Relaxed structures: amorphous Si55H37N8 at 2.264 g/cm³

A learned potential made each cell by melting and quenching, and DFT then relaxed it at 0 K.

A cell of the glass, at a fixed density (H51N11Si76), relaxed in r2SCAN+rVV10:
138
Lattice="11.9727 0 0 0 11.9727 0 0 0 11.9727" pbc="T T T"
Si 10.532 1.125 0.095
H 2.518 4.178 0.071
N 8.136 6.734 0.102
H 0.822 5.957 0.214
Si 6.832 7.852 0.247
Si 1.085 7.405 0.35
Si 0.4 11.679 0.287
Si 3.979 7.606 0.375
Si 3.298 10.511 0.388
H 2.89 1.836 0.565
H 1.9 10.117 0.637
H 11.829 10.345 0.636
Si 7.937 5.14 0.757
H 7.352 9.076 0.848
H 9.266 10.687 0.777
H 9.306 4.581 0.893
H 10.543 6.693 0.942
Si 7.712 2.009 1.074
N 7.091 0.407 1.171
N 5.489 7.233 1.152
H 0.055 8.079 1.15
N 2.535 7.634 1.274
H 9.798 0.899 1.371
H 4.798 2.71 1.627
Si 0.431 3.262 1.729
H 4.655 4.932 1.817
H 2.623 5.491 1.774
H 8.939 8.391 1.976
Si 0.999 1.007 2.085
H 0.115 6.21 2.206
N 7.188 5.316 2.329
Si 5.582 5.959 2.296
H 6.951 10.032 2.303
H 10.566 10.963 2.287
Si 4.165 11.198 2.443
H 1.086 9.383 2.55
Si 6.448 11.407 2.493
Si 2.232 4.434 2.711
Si 3.966 2.86 2.847
Si 2.139 8.363 2.784
Si 8.744 2.563 3.078
Si 10.941 6.045 3.134
Si 10.709 3.741 3.172
Si 9.595 7.9 3.21
Si 11.318 11.845 3.21
H 5.178 8.499 3.318
Si 2.92 0.908 3.367
H 10.678 8.867 3.514
H 8.912 10.094 3.493
Si 7.38 4.263 3.74
H 5.147 6.321 3.667
H 1.504 7.359 3.664
Si 3.99 9.288 3.719
H 6.673 7.821 4.18
H 2.009 10.552 4.277
Si 9.708 0.954 4.462
Si 5.433 3.311 4.559
Si 0.577 10.586 4.685
Si 8.896 10.861 4.759
Si 6.722 11.523 4.836
Si 1.954 5.368 4.872
Si 7.974 7.579 4.856
Si 11.891 6.502 5.194
Si 11.412 3.308 5.362
Si 8.223 5.404 5.541
Si 2.679 1.149 5.667
Si 6.395 1.621 5.843
Si 1.683 3.299 5.912
Si 11.962 8.727 5.889
Si 3.606 6.513 6.008
Si 3.899 8.864 5.974
Si 10.393 5.15 6.285
Si 0.718 0.141 6.408
Si 4.794 4.564 6.374
Si 10.762 1.427 6.472
Si 5.931 9.975 6.49
Si 9.963 9.837 6.559
Si 7.995 8.701 6.887
Si 4.685 0.669 7.065
Si 6.896 4.708 7.294
Si 1.875 9.006 7.277
H 5.888 7.261 7.418
Si 7.554 2.544 7.715
H 10.26 10.812 7.657
N 5.572 11.208 7.693
H 7.981 0.115 7.825
Si 2.401 6.878 7.992
Si 1.334 3.598 8.174
Si 1.636 11.084 8.248
H 2.994 11.682 8.228
Si 3.623 3.852 8.258
Si 9.661 1.883 8.474
Si 10.274 5.69 8.496
Si 6.308 6.457 8.629
Si 8.446 7.282 8.673
Si 6.983 11.437 8.717
Si 0.615 5.661 8.856
H 11.139 7.959 8.898
Si 4.329 1.827 8.979
H 7.578 10.125 8.995
H 3.554 10.168 9.339
H 4.123 4.708 9.374
Si 4.199 6.962 9.489
H 11.604 10.088 9.534
Si 6.462 2.138 9.738
H 8.684 8.273 9.727
H 5.857 9.717 9.738
Si 9.964 3.814 9.815
H 3.505 0.973 9.872
Si 0.499 0.045 9.999
Si 10.097 0.135 10.033
Si 4.492 9.221 9.959
Si 1.042 2.279 10.054
H 1.739 8.067 10.148
Si 11.494 8.75 10.098
N 6.867 0.437 10.161
H 0.889 5.505 10.313
H 8.591 4.004 10.369
H 10.321 6.301 10.671
N 0.982 8.215 10.808
H 4.109 2.949 10.86
H 6.364 8.11 10.852
H 7.908 9.971 10.941
N 3.693 6.505 11.073
H 3.518 5.529 11.29
N 10.21 8.764 11.259
Si 9.298 10.257 11.334
H 3.292 11.586 11.347
Si 2.77 2.838 11.452
Si 11.442 3.176 11.525
N 4.107 9.161 11.645
Si 6.17 0.047 11.698
Si 6.568 3.542 11.692
H 4.967 0.9 11.808
Si 9.777 7.16 11.758
H 5.868 10.594 11.791
H 8.7 2.089 11.908
H 5.219 4.087 11.957

A cell of the glass, at a fixed density (H51N11Si75), relaxed in r2SCAN+rVV10:
137
Lattice="11.9246 0 0 0 11.9246 0 0 0 11.9246" pbc="T T T"
H 9.969 1.796 0.332
H 6.601 0.644 0.475
N 0.454 9.173 0.489
Si 6.333 4.842 0.658
Si 3.139 2.526 0.879
Si 9.684 5.278 0.895
Si 0.09 10.825 0.966
N 10.281 11.05 1.022
Si 1.305 3.913 1.227
Si 4.63 10.453 1.195
H 7.977 8.969 1.443
H 5.978 11.004 1.498
Si 5.122 8.178 1.561
Si 1.036 8.115 1.769
H 10.281 6.27 1.866
H 1.205 1.255 2.059
Si 8.861 3.567 2.327
Si 1.711 5.926 2.278
H 2.255 8.792 2.31
Si 9.602 11.855 2.38
N 7.878 0.193 2.517
Si 7.207 1.848 2.513
Si 4.916 2.454 2.453
H 9.883 9.051 2.462
Si 3.974 6.431 2.647
Si 7.098 8.801 2.621
Si 1.107 11.836 2.745
H 11.902 8.236 2.795
Si 5.535 4.696 2.895
Si 3.309 11.213 2.946
Si 10.348 1.934 3.068
Si 0.373 3.029 3.072
H 7.745 7.745 3.437
H 0.983 10.115 3.564
Si 7.092 10.946 3.588
H 9.919 11.007 3.563
H 11.585 4.231 3.672
Si 10.097 8.806 3.898
H 3.222 10.078 3.872
H 5.712 11.419 3.857
H 0.454 0.255 4.034
H 7.054 2.165 3.968
Si 3.968 1.194 4.07
Si 8.888 4.805 4.308
Si 0.555 5.927 4.332
Si 2.183 2.59 4.412
Si 10.281 6.606 4.435
H 4.543 8.963 4.387
Si 3.738 7.738 4.548
Si 0.209 9.584 4.721
Si 6.745 5.461 4.813
H 6.462 6.914 4.831
H 9.04 9.367 4.762
H 7.716 10.906 4.931
H 3.901 5.431 5.011
H 8.184 0.943 5.105
Si 9.585 1.402 5.21
Si 1.558 7.785 5.327
H 4.693 1.094 5.353
H 3.163 11.189 5.438
Si 3.08 4.338 5.6
H 10.266 0.233 5.8
H 6.311 2.32 5.764
H 5.933 9.3 5.766
H 4.557 7.331 5.922
H 11.615 1.627 6.206
Si 9.322 3.459 6.165
Si 0.907 4.692 6.209
Si 0.966 2.358 6.345
N 6.491 4.877 6.433
H 7.962 9.452 6.462
H 5.306 11.84 6.539
Si 7.066 3.228 6.652
Si 10.027 7.261 6.651
Si 0.427 10.68 6.692
Si 5.358 8.476 6.844
Si 2.659 11.226 6.826
H 11.508 11.797 7.159
H 7.545 0.388 7.326
Si 8.138 8.333 7.415
Si 3.892 3.417 7.528
H 3.148 6.362 7.524
Si 2.192 7.517 7.531
N 6.613 7.49 7.491
H 10.141 6.127 7.598
Si 2.656 1.457 7.656
Si 11.375 8.852 7.703
Si 6.245 11.692 7.668
H 6.461 10.233 7.827
H 9.365 11.215 7.812
Si 6.582 5.787 7.895
Si 3.499 9.386 7.89
H 9.527 1.116 8.148
H 6.931 2.786 8.073
Si 10.171 4.068 8.25
Si 0.263 5.24 8.342
H 5.167 3.297 8.676
H 5.373 5.437 8.671
Si 9.802 10.139 8.722
H 4.745 7.268 8.853
Si 2.163 4.117 9.037
N 8.45 9.084 8.963
Si 0.523 7.413 9.127
Si 10.24 1.947 9.153
H 0.919 10.87 9.242
Si 8.37 5.08 9.309
N 11.813 1.304 9.456
Si 1.519 1.953 9.561
Si 5.618 0.458 9.771
Si 5.697 2.709 10.042
H 6.005 9.36 9.977
Si 0.002 11.652 10.114
Si 3.278 9.384 10.162
N 10.437 10.799 10.206
Si 4.342 7.319 10.261
Si 7.422 9.149 10.332
Si 3.092 5.431 10.647
H 10.186 7.325 10.638
H 11.183 3.461 10.732
H 0.094 5.69 10.913
Si 7.572 3.624 10.967
Si 8.941 6.58 10.956
Si 9.01 1.831 11.116
N 7.571 7.642 11.139
Si 1.337 8.507 11.054
Si 4.017 11.321 11.066
Si 7.37 0.185 11.213
N 7.928 10.467 11.329
Si 2.243 0.824 11.453
Si 4.467 3.864 11.535
Si 9.599 10.245 11.629
Si 11.565 4.514 11.699
N 0.752 11.822 11.659
H 2.229 5.659 11.827
Si 6.081 6.999 11.753
H 9.805 8.812 11.8
H 1.991 7.458 11.896

A cell of the glass, at a fixed density (H49N11Si74), relaxed in r2SCAN+rVV10:
134
Lattice="11.8726 0 0 0 11.8726 0 0 0 11.8726" pbc="T T T"
H 8.194 9.73 0.004
Si 4.234 10.564 0.213
Si 8.17 11.207 0.235
Si 0.813 9.905 0.266
Si 3.393 6.437 0.363
Si 6.002 1.85 0.543
Si 4.755 3.686 0.469
H 7.739 5.206 0.489
Si 10.251 3.127 0.563
Si 11.135 1.034 1.026
Si 6.501 8.045 0.955
H 6.052 9.452 0.985
Si 8.736 8.228 1.146
Si 8.056 2.567 1.337
Si 1.531 1.312 1.373
Si 11.383 5.107 1.406
H 9 6.825 1.626
Si 1.367 3.668 1.752
H 6.115 7.374 2.225
H 0.164 7.79 2.199
H 4.124 8.263 2.23
Si 4.049 9.749 2.332
Si 3.602 3.744 2.444
Si 0.189 9.259 2.363
Si 8.828 11.607 2.445
N 10.486 0.268 2.473
H 6.541 5.353 2.473
Si 6.043 0.811 2.622
Si 7.758 4.51 2.583
Si 3.478 6.042 2.692
N 7.873 1.29 2.837
Si 9.787 5.622 3.013
Si 8.15 9.424 3.133
H 10.814 9.608 3.096
Si 2.052 10.12 3.414
Si 5.98 10.47 3.432
Si 2.008 0.547 3.522
Si 4.159 1.842 3.76
H 0.423 6.986 3.815
Si 10.845 0.892 4.057
N 7.545 3.727 4.14
Si 1.557 6.079 4.063
Si 0.892 3.899 4.153
Si 8.277 2.222 4.304
N 9.979 2.366 4.284
Si 8.94 7.393 4.28
N 0.617 1.005 4.504
Si 10.515 4.023 4.614
Si 4.764 6.483 4.589
H 5.788 7.546 4.556
H 4.334 8.937 4.583
H 9.94 10.716 4.838
N 9.899 11.71 5.039
N 7.821 6.403 5.174
Si 2.965 9.033 5.177
N 4.873 2.27 5.306
Si 7.11 4.839 5.346
N 5.423 5.059 5.326
H 9.838 8.04 5.286
H 3.07 4.121 5.403
H 11.269 6.259 5.437
H 0.361 10.191 5.55
N 7.714 1.425 5.676
Si 1.063 2.236 5.687
Si 5.558 10.946 5.719
Si 2.851 6.887 5.769
Si 4.405 3.821 5.936
Si 6.049 1.311 6.147
H 2.402 1.9 6.206
H 2.444 11.854 6.226
Si 8.837 0.285 6.325
H 0.183 8.232 6.501
Si 3.395 10.762 6.54
H 7.434 4.252 6.653
Si 7.588 7.157 6.732
H 8.115 10.932 6.702
H 0.097 2.171 6.812
Si 11.527 6.879 6.76
Si 11.595 10.528 6.841
Si 9.959 4.257 6.916
Si 6.374 9.089 6.936
H 10.239 9.921 6.896
H 1.436 4.329 7.02
H 11.574 0.11 7.087
H 9.104 3.13 7.36
H 5.106 8.451 7.435
H 9.515 0.845 7.511
H 3.745 1.165 7.546
H 6.012 1.905 7.484
H 6.569 6.369 7.483
H 11.233 3.967 7.61
N 4.339 3.713 7.653
Si 9.527 6.436 7.74
Si 1.114 5.505 7.879
Si 3.034 6.719 8.018
H 6.451 0.439 8.353
Si 3.531 2.363 8.377
H 2.12 2.768 8.5
H 7.588 4.325 8.565
H 1.483 1.058 8.771
Si 4.34 5.028 8.786
Si 0.71 9.825 8.76
H 8.821 10.104 8.794
Si 3.748 10.506 8.791
Si 7.425 9.618 8.927
H 5.746 5.409 9.002
H 11.086 2.135 9.205
Si 5.91 11.271 9.241
Si 2.551 8.534 9.301
H 6.155 2.597 9.435
Si 1.891 11.696 9.471
H 4.064 2.036 9.726
Si 7.257 3.526 9.762
H 9.678 0.853 9.856
Si 8.985 6.405 9.944
H 7.509 6.54 9.88
H 5.292 7.548 9.896
Si 0.413 5.027 9.966
H 7.363 8.571 9.961
H 8.431 2.683 10.106
Si 11.195 3.107 10.316
Si 11.074 9.896 10.465
H 9.266 5.102 10.596
Si 3.189 4.51 10.841
Si 10.066 0.022 11.014
Si 5.412 6.901 11.23
Si 10.048 8.002 11.159
H 4.272 9.383 11.178
Si 1.431 3.139 11.3
Si 6.067 11.76 11.408
Si 6.525 4.893 11.512
Si 11.842 6.604 11.534
Si 1.872 7.953 11.487
Si 2.254 11.659 11.728

A cell of the glass, at a fixed density (H51N11Si75), relaxed in r2SCAN+rVV10:
137
Lattice="11.9246 0 0 0 11.9246 0 0 0 11.9246" pbc="T T T"
Si 7.878 2.161 0.021
Si 1.95 3.033 0.011
Si 1.908 5.371 0.139
Si 11.282 0.139 0.335
Si 5.312 6.065 0.309
Si 5.676 1.71 0.449
H 7.819 5.021 0.367
Si 3.428 9.097 0.407
H 7.415 7.457 0.548
Si 9.467 10.64 0.504
H 8.182 11.308 0.811
Si 11.638 5.451 0.886
Si 8.812 7.159 1.019
Si 5.542 9.847 1.02
Si 3.315 6.85 1.21
H 5.38 11.301 1.321
Si 10.349 1.958 1.42
N 8.693 2.425 1.525
Si 3.79 2.606 1.491
Si 11.738 7.661 1.586
Si 0.859 11.77 2.03
Si 9.821 8.946 2.059
Si 2.126 9.881 2.173
Si 6.175 6.393 2.392
H 7.754 0.236 2.491
H 4.081 3.716 2.46
Si 8.3 5.572 2.697
Si 0.297 4.277 2.769
Si 2.81 0.969 2.862
Si 6.264 8.691 2.885
Si 8.235 3.231 2.966
H 5.381 0.35 3.108
H 5.236 5.707 3.338
Si 1.183 8.137 3.315
Si 6.751 0.781 3.411
N 6.749 2.527 3.514
Si 3.149 6.979 3.509
Si 10.996 2.424 3.575
H 10.608 7.146 3.784
Si 8.38 8.93 3.862
Si 11.615 0.2 3.971
Si 2.26 4.8 3.974
Si 3.237 10.811 3.958
H 10.288 11.425 4.02
Si 11.169 5.815 4.126
N 9.393 2.811 4.206
Si 4.516 8.853 4.422
Si 2.376 2.553 4.515
H 9.983 5.096 4.572
Si 8.114 6.719 4.707
H 5.115 4.178 4.81
N 7.155 0.157 4.973
Si 6.039 3.049 4.992
H 6.655 6.589 4.988
H 0.987 2.439 5.051
Si 1.309 11.055 5.242
Si 8.065 10.669 5.337
Si 0.476 8.925 5.364
Si 0.879 5.506 5.7
H 3.914 5.519 5.698
H 10.94 8.824 5.665
N 5.149 1.788 5.782
Si 8.969 3.021 5.87
H 4.886 11.147 5.942
Si 5.882 0.29 6.138
N 7.317 3.501 6.051
H 7.035 9.965 6.162
H 9.22 11.017 6.209
H 11.412 1.016 6.434
Si 3.593 2.297 6.399
H 1.604 11.711 6.539
H 9.231 1.756 6.595
N 9.837 4.281 6.642
Si 9.274 5.936 6.594
Si 5.258 8.258 6.569
Si 3.76 6.574 6.73
Si 1.607 7.434 6.735
H 6.643 7.747 6.653
H 8.585 8.491 6.699
H 10.473 6.79 6.766
H 3.69 3.681 6.939
Si 11.519 4.138 7.044
Si 0.073 1.947 7.439
H 11.495 10.903 7.459
H 6.261 5.311 7.648
H 3.812 10.86 7.627
Si 6.87 3.962 7.667
N 6.456 0.167 7.761
H 8.458 6.139 7.815
Si 2.207 1.318 8.035
Si 8.462 9.176 8.005
H 9.759 9.858 8.111
H 1.637 9.981 8.069
H 9.317 0.221 8.303
H 8.139 3.886 8.383
N 5.722 2.936 8.454
H 11.095 7.914 8.5
Si 2.618 11.015 8.508
Si 0.474 7.224 8.722
Si 6.743 10.61 8.654
Si 3.763 5.759 8.842
Si 5.04 9.011 8.753
Si 11.325 10.999 8.917
Si 6.157 1.353 9.003
H 3.576 9.172 8.977
N 9.913 0.213 9.141
H 9.401 2.731 9.055
Si 0.028 4.97 9.139
Si 10.622 1.941 9.324
Si 4.494 3.706 9.453
H 1.27 4.2 9.454
H 7.236 6.709 9.491
H 11.077 9.735 9.596
H 0.485 11.728 9.6
H 7.478 1.523 9.664
Si 8.161 7.828 9.803
H 9.306 11.87 9.923
Si 2.903 2.214 10.016
H 7.341 4.81 10.029
H 7.204 11.08 9.999
N 1.242 7.953 10.117
Si 4.921 7.246 10.257
Si 2.586 6.888 10.462
Si 4.595 0.715 10.603
H 7.394 8.727 10.701
Si 3.067 10.882 10.791
Si 10.445 4.913 10.898
Si 10.021 7.204 10.962
Si 8.215 4.258 11.074
H 9.266 10.031 11.077
H 8.704 1.101 11.3
Si 11.571 2.322 11.416
Si 0.098 8.431 11.354
H 0.084 9.917 11.438
H 1.978 11.674 11.453
Si 4.958 3.883 11.665
H 6.497 9.784 11.812

A cell of the glass, at a fixed density (H51N11Si76), relaxed in r2SCAN+rVV10:
138
Lattice="11.9727 0 0 0 11.9727 0 0 0 11.9727" pbc="T T T"
Si 9.472 4.536 0.179
H 6.518 2.747 0.428
H 6.606 7.971 0.458
Si 11.804 9.732 0.551
Si 3.66 7.681 0.835
Si 4.099 9.992 0.757
Si 8.002 8.215 0.95
Si 1.878 10.755 0.922
Si 1.389 7.017 1.071
Si 10.281 11.363 1.173
Si 1.314 0.978 1.428
Si 1.425 4.702 1.357
Si 3.562 1.308 1.529
Si 9.867 2.711 1.511
Si 6.501 5.071 1.618
Si 8.202 10.366 1.625
Si 8.631 6.074 1.672
Si 6.821 0.169 1.925
Si 4.822 6.388 2.358
Si 0.145 8.45 2.455
Si 4.65 11.485 2.463
Si 11.666 3.717 2.619
Si 3.182 4.743 2.809
Si 8.131 1.866 2.859
N 10.46 11.835 2.89
Si 4.181 2.737 3.163
Si 6.398 3.383 3.171
Si 10.258 5.462 3.23
Si 1.42 10.306 3.206
Si 0.109 0.298 3.336
H 2.907 8.188 3.275
H 9.037 7.776 3.402
H 6.42 10.021 3.503
Si 9.395 10.621 3.545
N 5.314 7.271 3.764
Si 10.249 8.511 3.831
H 0.938 6.357 3.938
H 2.384 4.919 4.046
H 9.288 4.438 4.091
Si 3.387 10.808 4.316
Si 0.396 2.336 4.387
H 6.569 4.164 4.422
H 7.701 6.383 4.396
Si 3.885 7.999 4.367
H 10.53 6.238 4.471
H 8.524 11.042 4.655
Si 2.669 2.289 4.894
Si 6.011 9.901 4.917
H 4.359 4.515 4.963
Si 6.513 7.036 4.957
N 4.335 9.504 4.976
Si 8.471 1.894 5.123
Si 1.464 6.838 5.234
H 1.02 8.251 5.294
H 6.973 11.945 5.294
N 3.162 6.85 5.394
H 7.045 2.008 5.54
N 6.938 8.599 5.533
Si 8.927 4.055 5.566
H 11.639 2.678 5.651
H 7.703 4.835 5.727
H 11.806 11.05 5.704
N 6.204 11.407 5.687
H 2.75 3.396 5.854
Si 3.051 0.33 6.002
Si 4.158 5.569 5.963
Si 10.312 8.256 6.07
H 9.7 11.314 6.078
N 5.749 6.151 6.231
H 5.621 1.811 6.399
N 0.846 5.921 6.516
H 2.486 9.583 6.517
Si 5.237 0.422 6.735
Si 8.16 8.847 6.724
Si 9.316 0.573 6.779
Si 11.484 10.07 6.779
H 1.949 11.879 6.887
H 8.202 10.282 7.002
H 0.342 0.785 7.223
Si 11.322 6.539 7.176
Si 10.124 4.658 7.362
N 3.414 4.916 7.356
H 3.906 7.87 7.417
H 4.796 10.123 7.507
H 8.129 0.283 7.622
H 5.495 3.527 7.558
Si 1.501 9.343 7.595
H 1.62 2.848 7.711
H 3.517 2.307 7.788
H 7.213 4.591 7.787
Si 1.78 5.173 7.761
Si 6.454 5.856 7.767
H 1.452 7.874 7.783
H 8.542 2.727 7.864
H 10.672 10.584 7.902
Si 11.131 1.037 8.089
H 5.514 0.24 8.179
N 1.158 3.622 8.181
Si 4.17 3.582 8.191
H 9.008 5.046 8.245
Si 4.331 8.967 8.303
H 3.172 0.525 8.612
Si 11.477 3.26 8.553
Si 7.594 7.652 8.558
H 5.371 5.639 8.756
H 7.456 10.619 8.85
H 6.417 2.351 8.881
H 1.707 6.068 8.915
Si 7.835 2.657 9.178
Si 11.289 7.192 9.387
Si 2.576 9.781 9.56
H 4.932 11.168 9.828
H 11.12 3.685 9.93
H 3.435 6.342 9.938
Si 9.095 6.708 9.92
Si 5.826 8.342 9.852
Si 2.737 0.076 9.956
Si 11.512 11.782 10.024
H 0.141 6.315 10.247
N 1.119 0.596 10.271
Si 11.198 9.4 10.33
Si 7.77 10.734 10.304
Si 7.967 4.643 10.437
H 1.14 4.941 10.411
Si 8.41 0.982 10.638
Si 4.077 3.519 10.552
H 2.113 8.801 10.575
Si 4.532 6.754 10.859
Si 9.008 8.833 10.947
Si 5.575 10.373 10.911
Si 1.845 3.915 11.2
Si 4.257 1.329 11.288
Si 0.697 1.892 11.376
Si 5.807 4.882 11.383
Si 10.426 1.186 11.727
H 10.836 4.907 11.663
H 0.77 7.304 11.727
Si 6.515 1.323 11.925

A cell of the glass, at a fixed density (H51N11Si76), relaxed in r2SCAN+rVV10:
138
Lattice="11.9727 0 0 0 11.9727 0 0 0 11.9727" pbc="T T T"
Si 5.055 3.297 0.006
Si 8.718 0.099 0.181
N 9.295 3.06 0.191
Si 5.528 8.45 0.195
H 8.928 6.217 0.295
H 7.94 10.835 0.409
Si 11.916 4.778 0.454
Si 2.659 10.561 0.484
H 10.601 10.812 0.521
N 6.533 2.801 0.845
Si 4.165 5.127 1.078
H 8.619 8.433 1.093
H 9.61 0.393 1.319
Si 0.169 1.296 1.324
Si 2.267 2.19 1.447
Si 9.783 6.454 1.471
Si 3.502 8.693 1.486
H 2.016 11.434 1.498
Si 2.015 4.518 1.616
Si 11.49 8.065 1.628
Si 1.731 7.145 1.694
Si 7.241 8.598 1.662
Si 9.783 3.279 1.787
H 11.949 11.872 1.757
N 10.61 4.883 1.886
H 7.207 9.961 2.23
Si 5.205 11.919 2.184
N 11.014 2.218 2.34
Si 6.768 3.362 2.464
H 0.765 10.082 2.47
H 8.893 6.552 2.656
H 9.524 10.142 2.713
N 8.459 3.24 2.866
Si 5.599 5.3 2.919
H 11.042 8.661 2.935
Si 3.548 1.327 3.126
Si 4.172 10.087 3.202
H 9.893 0.444 3.299
H 6.003 2.504 3.389
Si 6.667 7.268 3.411
Si 6.966 0.113 3.632
Si 11.019 5.166 3.631
Si 9.096 11.225 3.613
H 11.476 6.544 3.705
H 7.652 1.41 3.809
Si 0.714 10.351 3.925
Si 11.507 2.403 3.992
Si 1.982 6.834 3.975
H 9.398 8.612 3.958
H 4 2.347 4.112
N 0.171 3.995 4.123
Si 1.863 4.507 4.072
H 4.843 4.908 4.147
H 11.439 11.13 4.159
Si 2.664 11.49 4.272
H 0.525 1.393 4.4
Si 8.826 3.43 4.553
N 9.623 4.956 4.585
Si 5.367 8.774 4.586
Si 8.407 7.901 4.79
N 10.087 2.306 5.031
Si 0.644 8.359 5.085
H 11.202 7.952 5.246
Si 3.623 7.606 5.383
N 7.464 3.508 5.57
Si 5.969 0.303 5.729
Si 9.235 6.102 5.817
H 4.948 3.255 5.891
H 4.416 6.265 5.85
Si 9.421 10.833 5.871
H 11.528 11.965 5.867
H 10.114 9.561 6.088
Si 6.962 9.017 6.209
Si 6.191 2.526 6.267
Si 2.29 3.794 6.33
Si 3.702 11.942 6.259
H 0.24 6.021 6.38
N 10.713 0.024 6.494
Si 7.378 5.006 6.528
Si 10.158 1.745 6.644
H 1.056 0.995 6.767
H 10.248 6.312 6.843
H 10.964 4.117 6.869
Si 2.083 8.477 6.868
H 11.064 8.184 7.023
Si 7.452 11.075 7.034
Si 5.38 5.903 7.116
Si 2.332 1.65 7.184
H 8.802 1.701 7.202
Si 0.295 4.756 7.178
H 11.092 11.675 7.404
H 11.134 2.229 7.632
Si 3.103 10.321 7.766
N 6.387 2.615 8.017
Si 3.548 4.838 7.992
Si 6.291 7.834 8.063
Si 2.247 6.708 8.337
H 9.466 9.392 8.313
H 0.36 11.384 8.34
H 4.68 0.663 8.379
Si 10.652 8.494 8.391
Si 7.292 4.002 8.613
H 9.905 5.464 8.666
H 8.689 3.575 8.88
Si 5.907 1.256 8.981
Si 4.628 9.199 9.024
H 11.782 9.264 8.966
Si 1.596 11.345 9.189
Si 7.305 11.402 9.301
H 9.582 1.39 9.359
Si 0.783 5.297 9.398
H 10.354 11.05 9.364
Si 10.028 6.636 9.563
Si 2.105 1.78 9.671
H 10.176 3.904 9.809
Si 7.829 7.306 9.778
Si 9.414 0.044 9.966
Si 2.703 4.119 10.08
Si 3.332 7.627 10.064
H 5.461 1.728 10.294
H 7.522 2.442 10.431
Si 6.709 5.403 10.416
H 11.442 0.282 10.471
H 5.575 3.751 10.65
H 7.807 8.46 10.721
Si 5.794 10.254 10.651
H 2.185 8.412 10.8
Si 0.089 1.551 10.94
Si 1.168 9.89 10.856
H 10.05 9.12 10.962
Si 10.657 3.339 11.081
Si 11.82 6.663 11.052
Si 4.826 6.422 11.288
Si 3.499 1.677 11.522
H 7.426 4.899 11.617
Si 7.817 2.196 11.857
Si 11.121 9.553 11.905
Si 4.585 11.705 11.934
